Relaxed structures: F-43m GaSb(111)A on R-3 BiI3(01-12)

8 cells of GaSb(111)A on 2 of BiI3(01-12), with [10-1] along [01-1-1]; the film is strained by +1.0% and −4.9% in the plane and +1.1% along its normal. The learned potential PET-MAD placed the film on the substrate, for up to three pairs of terminations. DFT then relaxed up to 6 Å on each side of the interface, with the rest of the substrate held and the rest of the film rigid, and the same atoms of each slab alone.

The interface (16 Bi, 56 Ga, 48 I and 56 Sb atoms), relaxed in r2SCAN+rVV10:
176
Lattice="0 8.2214 0 -15.1171 0 0 0 0 60.48" pbc="T T F"
I -12.592 1.09 7.312
I -5.033 1.09 7.312
I -13.935 5.063 7.374
I -6.377 5.063 7.374
Bi -14.946 7.525 8.382
Bi -7.388 7.525 8.382
I -8.829 2.27 9.096
I -1.271 2.27 9.096
I -10.06 6.265 9.246
I -2.501 6.265 9.246
Bi -11.195 0.82 10.049
Bi -3.637 0.82 10.049
I -12.582 3.412 10.986
I -5.023 3.412 10.986
I -13.862 7.405 11.079
I -6.303 7.405 11.079
I -10.094 0.389 12.914
I -2.535 0.389 12.914
I -8.811 4.607 12.852
I -1.252 4.607 12.852
Bi -11.338 3.075 13.785
Bi -3.779 3.075 13.785
I -12.621 5.751 14.678
I -5.062 5.751 14.678
I -13.834 1.54 14.753
I -6.276 1.54 14.753
Bi -7.559 4.216 15.646
Bi 0 4.216 15.646
I -8.802 6.902 16.517
I -1.244 6.902 16.517
I -10.085 2.684 16.578
I -2.527 2.684 16.578
I -12.59 8.082 18.4
I -5.032 8.082 18.4
I -13.873 3.863 18.462
I -6.315 3.863 18.462
Bi -7.559 6.55 19.333
Bi 0 6.55 19.333
I -8.841 1.004 20.226
I -1.283 1.004 20.226
I -10.055 5.015 20.3
I -2.496 5.015 20.3
Bi -11.338 7.69 21.193
Bi -3.779 7.69 21.193
I -12.582 2.156 22.065
I -5.023 2.156 22.065
I -13.865 6.159 22.126
I -6.306 6.159 22.126
I -1.311 3.275 23.534
I -2.441 7.262 23.888
I -10.189 7.525 24.086
I -8.949 3.442 24.27
Bi -3.576 1.822 24.651
Bi -11.409 2.054 24.932
I -14.239 0.407 25.435
I -12.838 4.743 25.53
I -4.507 4.493 25.611
I -6.332 0.441 25.869
Bi -15.069 2.997 26.727
Bi -6.708 4.773 27.701
I -2.421 1.614 28.018
I -1.198 5.864 27.99
I -9.595 6.138 28.041
Sb -5.098 7.237 27.985
I -9.038 1.988 28.147
Sb -12.824 2.159 28.366
Ga -13.222 0.315 30.34
Ga -5.714 4.207 30.287
Ga -13.088 3.882 30.403
Ga -5.719 8.113 30.407
Ga -1.735 6.045 30.591
Ga -9.352 2.044 30.728
Ga -9.574 6.147 30.669
Ga -2.038 1.988 30.762
Sb -12.119 6.218 31.235
Sb -4.568 2.056 31.363
Sb -0.463 3.958 31.432
Sb -4.269 6.12 31.395
Sb -0.528 8.202 31.417
Sb -8.098 4.166 31.504
Sb -8.111 8.135 31.493
Sb -11.785 2.034 31.713
Ga -4.334 2.018 34.048
Ga -11.9 6.131 33.97
Ga -8.094 4.068 34.12
Ga -0.533 4.062 34.081
Ga -4.306 6.12 34.065
Ga -8.091 8.176 34.113
Ga -0.531 8.173 34.077
Ga -11.866 2.007 34.263
Sb -14.344 2.011 35.013
Sb -6.786 2.011 35.013
Sb -10.565 4.066 35.013
Sb -3.006 4.066 35.013
Sb -14.344 6.122 35.013
Sb -6.786 6.122 35.013
Sb -10.565 8.177 35.013
Sb -3.006 8.177 35.013
Ga -14.388 2.01 37.656
Ga -6.83 2.01 37.656
Ga -10.609 4.065 37.656
Ga -3.05 4.065 37.656
Ga -14.388 6.12 37.656
Ga -6.83 6.12 37.656
Ga -10.609 8.176 37.656
Ga -3.05 8.176 37.656
Sb -9.305 2.011 38.578
Sb -1.747 2.011 38.578
Sb -13.085 4.066 38.578
Sb -5.526 4.066 38.578
Sb -9.305 6.122 38.578
Sb -1.747 6.122 38.578
Sb -13.085 8.177 38.578
Sb -5.526 8.177 38.578
Ga -9.349 2.01 41.22
Ga -1.791 2.01 41.22
Ga -13.129 4.065 41.22
Ga -5.57 4.065 41.22
Ga -9.349 6.12 41.22
Ga -1.791 6.12 41.22
Ga -13.129 8.176 41.22
Ga -5.57 8.176 41.22
Sb -11.825 2.011 42.143
Sb -4.266 2.011 42.143
Sb -8.046 4.066 42.143
Sb -0.487 4.066 42.143
Sb -11.825 6.122 42.143
Sb -4.266 6.122 42.143
Sb -8.046 8.177 42.143
Sb -0.487 8.177 42.143
Ga -11.869 2.01 44.785
Ga -4.31 2.01 44.785
Ga -8.09 4.065 44.785
Ga -0.531 4.065 44.785
Ga -11.869 6.12 44.785
Ga -4.31 6.12 44.785
Ga -8.09 8.176 44.785
Ga -0.531 8.176 44.785
Sb -14.344 2.011 45.708
Sb -6.786 2.011 45.708
Sb -10.565 4.066 45.708
Sb -3.006 4.066 45.708
Sb -14.344 6.122 45.708
Sb -6.786 6.122 45.708
Sb -10.565 8.177 45.708
Sb -3.006 8.177 45.708
Ga -6.756 2.014 48.34
Ga -14.315 6.124 48.34
Ga -14.332 2.014 48.358
Ga -10.542 4.076 48.361
Ga -2.982 4.058 48.361
Ga -6.774 6.125 48.358
Ga -10.541 8.169 48.361
Ga -2.983 8.186 48.361
Sb -9.232 2.012 49.284
Sb -1.673 2.012 49.274
Sb -13.009 4.061 49.298
Sb -5.451 4.078 49.297
Sb -9.232 6.122 49.274
Sb -1.674 6.123 49.284
Sb -13.01 8.188 49.297
Sb -5.451 8.171 49.298
Ga -5.717 0.407 51.906
Ga -8.602 2.006 51.866
Ga -1.677 2.011 51.908
Ga -5.717 3.621 51.903
Ga -13.276 4.518 51.906
Ga -9.235 6.122 51.908
Ga -1.044 6.117 51.866
Ga -13.276 7.732 51.903
Sb -4.067 2.018 53.135
Sb -11.626 6.129 53.135
Sb -0.389 0.04 53.151
Sb -0.388 3.977 53.159
Sb -7.947 4.15 53.151
Sb -7.947 8.088 53.159

The strained slab of F-43m GaSb(111)A alone (56 Ga and 56 Sb atoms), relaxed in r2SCAN+rVV10:
112
Lattice="0 8.2214 0 -15.1171 0 0 0 0 38.4" pbc="T T F"
Sb -11.926 2.014 6.863
Sb -4.369 2.013 6.859
Ga -12.972 0.291 8.754
Ga -5.411 0.292 8.753
Ga -9.869 2.014 8.76
Ga -2.312 2.014 8.756
Ga -12.971 3.738 8.754
Ga -5.411 3.736 8.752
Ga -9.332 6.125 9.368
Ga -1.773 6.125 9.369
Sb -8.065 0.154 9.566
Sb -0.508 0.155 9.565
Sb -8.066 3.875 9.565
Sb -0.507 3.874 9.565
Sb -11.966 6.125 9.601
Sb -4.407 6.125 9.601
Sb -11.903 2.014 10.388
Sb -4.342 2.014 10.386
Ga -8.079 4.055 12.334
Ga -0.521 4.056 12.334
Ga -11.893 6.127 12.35
Ga -4.334 6.127 12.35
Ga -8.079 8.199 12.335
Ga -0.521 8.198 12.335
Ga -11.892 2.016 12.872
Ga -4.333 2.016 12.87
Sb -14.346 2.016 13.388
Sb -6.787 2.016 13.388
Sb -10.567 4.071 13.388
Sb -3.008 4.071 13.388
Sb -14.346 6.127 13.388
Sb -6.787 6.127 13.388
Sb -10.567 8.182 13.388
Sb -3.008 8.182 13.388
Ga -14.39 2.015 16.03
Ga -6.832 2.015 16.03
Ga -10.611 4.07 16.03
Ga -3.052 4.07 16.03
Ga -14.39 6.125 16.03
Ga -6.832 6.125 16.03
Ga -10.611 8.181 16.03
Ga -3.052 8.181 16.03
Sb -9.307 2.016 16.953
Sb -1.748 2.016 16.953
Sb -13.086 4.071 16.953
Sb -5.528 4.071 16.953
Sb -9.307 6.127 16.953
Sb -1.748 6.127 16.953
Sb -13.086 8.182 16.953
Sb -5.528 8.182 16.953
Ga -9.351 2.015 19.595
Ga -1.792 2.015 19.595
Ga -13.13 4.07 19.595
Ga -5.572 4.07 19.595
Ga -9.351 6.125 19.595
Ga -1.792 6.125 19.595
Ga -13.13 8.181 19.595
Ga -5.572 8.181 19.595
Sb -11.826 2.016 20.517
Sb -4.268 2.016 20.517
Sb -8.047 4.071 20.517
Sb -0.489 4.071 20.517
Sb -11.826 6.127 20.517
Sb -4.268 6.127 20.517
Sb -8.047 8.182 20.517
Sb -0.489 8.182 20.517
Ga -11.87 2.015 23.16
Ga -4.312 2.015 23.16
Ga -8.091 4.07 23.16
Ga -0.533 4.07 23.16
Ga -11.87 6.125 23.16
Ga -4.312 6.125 23.16
Ga -8.091 8.181 23.16
Ga -0.533 8.181 23.16
Sb -14.346 2.016 24.082
Sb -6.787 2.016 24.082
Sb -10.567 4.071 24.082
Sb -3.008 4.071 24.082
Sb -14.346 6.127 24.082
Sb -6.787 6.127 24.082
Sb -10.567 8.182 24.082
Sb -3.008 8.182 24.082
Ga -14.334 2.019 26.732
Ga -6.758 2.019 26.715
Ga -10.544 4.081 26.735
Ga -2.984 4.063 26.735
Ga -14.317 6.129 26.715
Ga -6.775 6.13 26.732
Ga -10.543 8.174 26.735
Ga -2.985 8.191 26.735
Sb -1.675 2.017 27.649
Sb -9.234 6.127 27.649
Sb -9.234 2.017 27.658
Sb -13.011 4.066 27.673
Sb -5.453 4.083 27.671
Sb -1.675 6.128 27.658
Sb -13.012 8.194 27.671
Sb -5.453 8.176 27.673
Ga -8.604 2.011 30.24
Ga -1.046 6.122 30.24
Ga -5.719 0.412 30.28
Ga -1.679 2.017 30.283
Ga -5.719 3.627 30.278
Ga -13.277 4.523 30.28
Ga -9.237 6.127 30.283
Ga -13.278 7.737 30.278
Sb -0.391 0.045 31.526
Sb -4.069 2.023 31.51
Sb -0.39 3.982 31.534
Sb -7.949 4.155 31.526
Sb -11.627 6.134 31.51
Sb -7.948 8.093 31.534

The interface (16 Bi, 56 Ga, 48 I and 56 Sb atoms), relaxed in r2SCAN+rVV10:
176
Lattice="0 8.2214 0 -15.1171 0 0 0 0 60.48" pbc="T T F"
I -12.592 1.09 7.207
I -5.033 1.09 7.207
I -13.935 5.063 7.269
I -6.377 5.063 7.269
Bi -14.946 7.525 8.277
Bi -7.388 7.525 8.277
I -8.829 2.27 8.991
I -1.271 2.27 8.991
I -10.06 6.265 9.14
I -2.501 6.265 9.14
Bi -11.195 0.82 9.944
Bi -3.637 0.82 9.944
I -12.582 3.412 10.881
I -5.023 3.412 10.881
I -13.862 7.405 10.974
I -6.303 7.405 10.974
I -8.811 4.607 12.747
I -1.252 4.607 12.747
I -10.094 0.389 12.809
I -2.535 0.389 12.809
Bi -11.338 3.075 13.68
Bi -3.779 3.075 13.68
I -13.834 1.54 14.648
I -6.276 1.54 14.648
I -12.621 5.751 14.573
I -5.062 5.751 14.573
Bi -7.559 4.216 15.541
Bi 0 4.216 15.541
I -8.802 6.902 16.412
I -1.244 6.902 16.412
I -10.085 2.684 16.473
I -2.527 2.684 16.473
I -12.59 8.082 18.295
I -5.032 8.082 18.295
I -13.873 3.863 18.357
I -6.315 3.863 18.357
Bi -7.559 6.55 19.228
Bi 0 6.55 19.228
I -8.841 1.004 20.121
I -1.283 1.004 20.121
I -10.055 5.015 20.195
I -2.496 5.015 20.195
Bi -11.338 7.69 21.088
Bi -3.779 7.69 21.088
I -12.582 2.156 21.96
I -5.023 2.156 21.96
I -13.865 6.159 22.021
I -6.306 6.159 22.021
I -8.951 3.308 23.722
I -2.414 7.346 23.805
I -10.172 7.352 23.923
I -0.727 3.051 24.21
Bi -3.63 1.84 24.649
Bi -11.198 1.911 24.759
I -4.783 4.59 25.488
I -5.918 0.312 25.906
I -12.473 4.45 26.162
I -13.466 0.191 26.982
Bi -6.967 3.133 26.96
Bi -14.956 3.006 27.197
I -1.423 5.591 27.234
I -8.774 5.577 27.257
I -2.365 1.194 27.408
I -9.558 1.27 27.372
Ga -5.803 3.394 29.568
Ga -2.108 5.51 29.918
Ga -9.554 5.692 29.918
Ga -13.191 7.803 29.906
Ga -9.716 1.451 30.218
Ga -2.265 1.518 30.281
Sb -12.19 5.363 30.272
Sb -4.718 5.793 30.286
Sb -4.844 1.058 30.513
Sb -12.279 1.972 30.509
Sb -0.518 3.478 30.457
Sb -8.006 7.72 30.537
Sb -0.704 7.638 30.577
Sb -8.243 3.564 30.686
Ga -12.034 5.621 32.941
Ga -4.496 5.573 32.94
Ga -12.041 1.525 33.1
Ga -4.532 1.453 33.096
Ga -8.276 7.66 33.138
Ga -0.674 3.502 33.156
Ga -0.729 7.617 33.202
Ga -8.277 3.568 33.285
Sb -3.199 3.532 34.002
Sb -10.768 7.653 34.033
Sb -14.5 1.446 34.092
Sb -6.974 1.479 34.121
Sb -10.781 3.595 34.085
Sb -14.472 5.573 34.053
Sb -6.918 5.631 34.084
Sb -3.224 7.607 34.064
Ga -14.501 1.484 36.702
Ga -6.942 1.484 36.702
Ga -10.722 3.539 36.702
Ga -3.163 3.539 36.702
Ga -14.501 5.595 36.702
Ga -6.942 5.595 36.702
Ga -10.722 7.65 36.702
Ga -3.163 7.65 36.702
Sb -9.418 1.485 37.624
Sb -1.859 1.485 37.624
Sb -13.197 3.541 37.624
Sb -5.639 3.541 37.624
Sb -9.418 5.596 37.624
Sb -1.859 5.596 37.624
Sb -13.197 7.651 37.624
Sb -5.639 7.651 37.624
Ga -9.462 1.484 40.266
Ga -1.903 1.484 40.266
Ga -13.241 3.539 40.266
Ga -5.683 3.539 40.266
Ga -9.462 5.595 40.266
Ga -1.903 5.595 40.266
Ga -13.241 7.65 40.266
Ga -5.683 7.65 40.266
Sb -11.937 1.485 41.189
Sb -4.379 1.485 41.189
Sb -8.158 3.541 41.189
Sb -0.6 3.541 41.189
Sb -11.937 5.596 41.189
Sb -4.379 5.596 41.189
Sb -8.158 7.651 41.189
Sb -0.6 7.651 41.189
Ga -11.982 1.484 43.831
Ga -4.423 1.484 43.831
Ga -8.202 3.539 43.831
Ga -0.644 3.539 43.831
Ga -11.982 5.595 43.831
Ga -4.423 5.595 43.831
Ga -8.202 7.65 43.831
Ga -0.644 7.65 43.831
Sb -14.457 1.485 44.754
Sb -6.898 1.485 44.754
Sb -10.678 3.541 44.754
Sb -3.119 3.541 44.754
Sb -14.457 5.596 44.754
Sb -6.898 5.596 44.754
Sb -10.678 7.651 44.754
Sb -3.119 7.651 44.754
Ga -14.501 1.484 47.396
Ga -6.942 1.484 47.396
Ga -10.722 3.539 47.396
Ga -3.163 3.539 47.396
Ga -14.501 5.595 47.396
Ga -6.942 5.595 47.396
Ga -10.722 7.65 47.396
Ga -3.163 7.65 47.396
Sb -13.178 3.54 48.142
Sb -5.62 7.65 48.142
Sb -9.408 1.485 48.377
Sb -1.85 1.484 48.375
Sb -5.633 3.54 48.366
Sb -9.408 5.595 48.375
Sb -1.85 5.595 48.377
Sb -13.192 7.65 48.366
Ga -13.118 3.543 50.659
Ga -5.56 7.654 50.659
Ga -1.748 1.358 51.096
Ga -9.308 1.608 51.098
Ga -5.751 3.545 51.082
Ga -9.307 5.469 51.096
Ga -1.749 5.719 51.098
Ga -13.309 7.656 51.082
Sb -0.432 3.538 51.843
Sb -7.99 7.649 51.843
Sb -11.873 1.508 51.884
Sb -4.315 1.469 51.875
Sb -11.873 5.58 51.875
Sb -4.315 5.618 51.884
Sb -8.065 3.541 52.301
Sb -0.506 7.651 52.301
Ga -13.15 3.55 53.292
Ga -5.591 7.66 53.292

The strained slab of F-43m GaSb(111)A alone (56 Ga and 56 Sb atoms), relaxed in r2SCAN+rVV10:
112
Lattice="0 8.2214 0 -15.1171 0 0 0 0 36" pbc="T T F"
Sb -4.655 1.071 6.597
Ga -9.675 1.318 6.585
Ga -2.117 1.604 6.585
Sb -12.214 1.85 6.596
Ga -5.547 3.516 6.596
Sb -0.407 3.517 6.585
Sb -12.214 5.182 6.597
Ga -2.117 5.429 6.585
Ga -9.675 5.715 6.585
Sb -4.656 5.961 6.597
Ga -13.105 7.627 6.596
Sb -7.965 7.627 6.586
Sb -8.234 3.517 6.681
Sb -0.675 7.627 6.681
Ga -4.484 1.444 9.268
Ga -12.043 1.481 9.268
Ga -0.705 3.518 9.266
Ga -12.043 5.554 9.268
Ga -4.485 5.592 9.268
Ga -8.264 7.629 9.266
Ga -8.253 3.518 9.364
Ga -0.695 7.629 9.364
Sb -6.945 1.444 10.244
Sb -14.504 1.481 10.244
Sb -3.182 3.518 10.208
Sb -14.503 5.555 10.244
Sb -6.945 5.591 10.244
Sb -10.741 7.628 10.208
Sb -10.734 3.518 10.253
Sb -3.175 7.628 10.253
Ga -14.476 1.461 12.874
Ga -6.917 1.461 12.874
Ga -10.697 3.517 12.874
Ga -3.138 3.517 12.874
Ga -14.476 5.572 12.874
Ga -6.917 5.572 12.874
Ga -10.697 7.627 12.874
Ga -3.138 7.627 12.874
Sb -9.393 1.463 13.797
Sb -1.834 1.463 13.797
Sb -13.172 3.518 13.797
Sb -5.614 3.518 13.797
Sb -9.393 5.574 13.797
Sb -1.834 5.574 13.797
Sb -13.172 7.629 13.797
Sb -5.614 7.629 13.797
Ga -9.437 1.461 16.439
Ga -1.878 1.461 16.439
Ga -13.216 3.517 16.439
Ga -5.658 3.517 16.439
Ga -9.437 5.572 16.439
Ga -1.878 5.572 16.439
Ga -13.216 7.627 16.439
Ga -5.658 7.627 16.439
Sb -11.912 1.463 17.362
Sb -4.354 1.463 17.362
Sb -8.133 3.518 17.362
Sb -0.575 3.518 17.362
Sb -11.912 5.574 17.362
Sb -4.354 5.574 17.362
Sb -8.133 7.629 17.362
Sb -0.575 7.629 17.362
Ga -11.956 1.461 20.004
Ga -4.398 1.461 20.004
Ga -8.177 3.517 20.004
Ga -0.619 3.517 20.004
Ga -11.956 5.572 20.004
Ga -4.398 5.572 20.004
Ga -8.177 7.627 20.004
Ga -0.619 7.627 20.004
Sb -14.432 1.463 20.926
Sb -6.873 1.463 20.926
Sb -10.653 3.518 20.926
Sb -3.094 3.518 20.926
Sb -14.432 5.574 20.926
Sb -6.873 5.574 20.926
Sb -10.653 7.629 20.926
Sb -3.094 7.629 20.926
Ga -14.476 1.461 23.569
Ga -6.917 1.461 23.569
Ga -10.697 3.517 23.569
Ga -3.138 3.517 23.569
Ga -14.476 5.572 23.569
Ga -6.917 5.572 23.569
Ga -10.697 7.627 23.569
Ga -3.138 7.627 23.569
Sb -13.153 3.517 24.314
Sb -5.595 7.628 24.314
Sb -9.383 1.462 24.549
Sb -1.825 1.462 24.548
Sb -5.608 3.517 24.538
Sb -9.383 5.572 24.548
Sb -1.825 5.573 24.549
Sb -13.167 7.628 24.538
Ga -13.093 3.52 26.831
Ga -5.535 7.631 26.831
Ga -1.723 1.335 27.268
Ga -9.283 1.586 27.271
Ga -5.726 3.522 27.255
Ga -9.282 5.446 27.268
Ga -1.724 5.697 27.271
Ga -13.284 7.633 27.255
Sb -4.29 1.446 28.048
Sb -0.407 3.516 28.015
Sb -11.848 5.557 28.048
Sb -7.965 7.627 28.015
Sb -11.848 1.485 28.057
Sb -4.29 5.596 28.057
Sb -8.04 3.518 28.473
Sb -0.481 7.629 28.473
Ga -13.125 3.527 29.465
Ga -5.566 7.638 29.465

The interface (16 Bi, 56 Ga, 48 I and 56 Sb atoms), relaxed in r2SCAN+rVV10:
176
Lattice="0 8.2214 0 -15.1171 0 0 0 0 64" pbc="T T F"
I -8.796 8.171 7.648
I -1.238 8.171 7.648
I -12.64 1.123 9.574
I -5.081 1.123 9.574
Bi -7.786 8.011 10.301
Bi -0.227 8.011 10.301
I -8.86 2.282 11.352
I -1.302 2.282 11.352
I -10.115 6.264 11.457
I -2.557 6.264 11.457
Bi -11.506 0.644 12.41
Bi -3.948 0.644 12.41
I -12.594 3.406 13.222
I -5.036 3.406 13.222
I -13.905 7.41 13.306
I -6.347 7.41 13.306
I -8.811 4.607 15.103
I -1.252 4.607 15.103
I -10.094 0.389 15.165
I -2.535 0.389 15.165
Bi -11.338 3.075 16.036
Bi -3.779 3.075 16.036
I -12.621 5.751 16.929
I -5.062 5.751 16.929
I -13.834 1.54 17.003
I -6.276 1.54 17.003
Bi -7.559 4.216 17.897
Bi 0 4.216 17.897
I -10.085 2.684 18.829
I -2.527 2.684 18.829
I -8.802 6.902 18.768
I -1.244 6.902 18.768
I -13.873 3.863 20.712
I -6.315 3.863 20.712
I -12.59 8.082 20.651
I -5.032 8.082 20.651
Bi -7.559 6.55 21.584
Bi 0 6.55 21.584
I -8.841 1.004 22.477
I -1.283 1.004 22.477
I -10.055 5.015 22.551
I -2.496 5.015 22.551
Bi -11.338 7.69 23.444
Bi -3.779 7.69 23.444
I -12.582 2.156 24.316
I -5.023 2.156 24.316
I -13.865 6.159 24.377
I -6.306 6.159 24.377
I -10.174 7.365 26.246
I -2.616 7.367 26.246
I -9.047 3.59 26.981
I -1.488 3.591 26.981
Bi -11.68 1.645 27.253
Bi -4.122 1.647 27.253
I -14.109 0.075 27.599
I -6.55 0.076 27.6
I -12.896 4.187 28.679
I -5.338 4.189 28.68
Bi -7.894 2.644 29.53
Bi -0.336 2.644 29.529
I -10.266 0.685 29.908
I -2.708 0.686 29.909
I -13.886 0.058 31.281
I -6.327 0.058 31.281
Sb -9.779 4.134 31.428
Sb -2.22 4.135 31.429
Ga -9.357 6.032 33.36
Ga -1.798 6.033 33.36
Ga -9.472 2.4 33.452
Ga -1.913 2.401 33.451
Ga -13.164 0.159 33.771
Ga -5.605 0.159 33.771
Sb -10.576 0.092 34.284
Sb -3.017 0.093 34.284
Ga -13.13 4.256 34.356
Ga -5.572 4.257 34.358
Sb -14.591 2.173 34.615
Sb -7.033 2.173 34.615
Sb -14.566 6.351 34.636
Sb -7.008 6.353 34.636
Sb -10.629 4.273 34.892
Sb -3.07 4.273 34.893
Ga -10.74 0.135 37.089
Ga -3.181 0.135 37.088
Ga -14.541 2.198 37.271
Ga -6.983 2.199 37.271
Ga -14.543 6.306 37.284
Ga -6.984 6.305 37.284
Ga -10.757 4.256 37.458
Ga -3.198 4.256 37.459
Sb -8.287 0.142 38.199
Sb -0.728 0.142 38.199
Sb -12.066 2.197 38.199
Sb -4.508 2.197 38.199
Sb -8.287 4.252 38.199
Sb -0.728 4.252 38.199
Sb -12.066 6.308 38.199
Sb -4.508 6.308 38.199
Ga -8.243 0.14 40.841
Ga -0.684 0.14 40.841
Ga -12.022 2.196 40.841
Ga -4.463 2.196 40.841
Ga -8.243 4.251 40.841
Ga -0.684 4.251 40.841
Ga -12.022 6.306 40.841
Ga -4.463 6.306 40.841
Sb -13.326 0.142 41.764
Sb -5.767 0.142 41.764
Sb -9.547 2.197 41.764
Sb -1.988 2.197 41.764
Sb -13.326 4.252 41.764
Sb -5.767 4.252 41.764
Sb -9.547 6.308 41.764
Sb -1.988 6.308 41.764
Ga -13.282 0.14 44.406
Ga -5.723 0.14 44.406
Ga -9.503 2.196 44.406
Ga -1.944 2.196 44.406
Ga -13.282 4.251 44.406
Ga -5.723 4.251 44.406
Ga -9.503 6.306 44.406
Ga -1.944 6.306 44.406
Sb -10.806 0.142 45.329
Sb -3.248 0.142 45.329
Sb -14.586 2.197 45.329
Sb -7.027 2.197 45.329
Sb -10.806 4.252 45.329
Sb -3.248 4.252 45.329
Sb -14.586 6.308 45.329
Sb -7.027 6.308 45.329
Ga -10.762 0.14 47.971
Ga -3.204 0.14 47.971
Ga -14.542 2.196 47.971
Ga -6.983 2.196 47.971
Ga -10.762 4.251 47.971
Ga -3.204 4.251 47.971
Ga -14.542 6.306 47.971
Ga -6.983 6.306 47.971
Sb -8.287 0.142 48.893
Sb -0.728 0.142 48.893
Sb -12.066 2.197 48.893
Sb -4.508 2.197 48.893
Sb -8.287 4.252 48.893
Sb -0.728 4.252 48.893
Sb -12.066 6.308 48.893
Sb -4.508 6.308 48.893
Ga -8.299 0.144 51.543
Ga -0.758 0.144 51.526
Ga -12.089 2.206 51.546
Ga -4.532 2.189 51.546
Ga -8.316 4.255 51.526
Ga -0.74 4.255 51.543
Ga -12.09 6.3 51.546
Ga -4.531 6.317 51.546
Sb -13.399 0.143 52.469
Sb -5.841 0.142 52.46
Sb -9.622 2.191 52.484
Sb -2.063 2.208 52.482
Sb -13.399 4.253 52.46
Sb -5.84 4.254 52.469
Sb -9.621 6.319 52.482
Sb -2.063 6.302 52.484
Ga -14.029 0.137 55.051
Ga -5.837 0.142 55.094
Ga -1.797 1.752 55.089
Ga -9.356 2.648 55.092
Ga -6.47 4.247 55.051
Ga -13.396 4.253 55.094
Ga -9.355 5.863 55.089
Ga -1.797 6.759 55.092
Sb -3.447 0.149 56.321
Sb -7.126 2.108 56.345
Sb -14.684 2.281 56.337
Sb -11.005 4.26 56.321
Sb -14.685 6.218 56.345
Sb -7.125 6.392 56.337
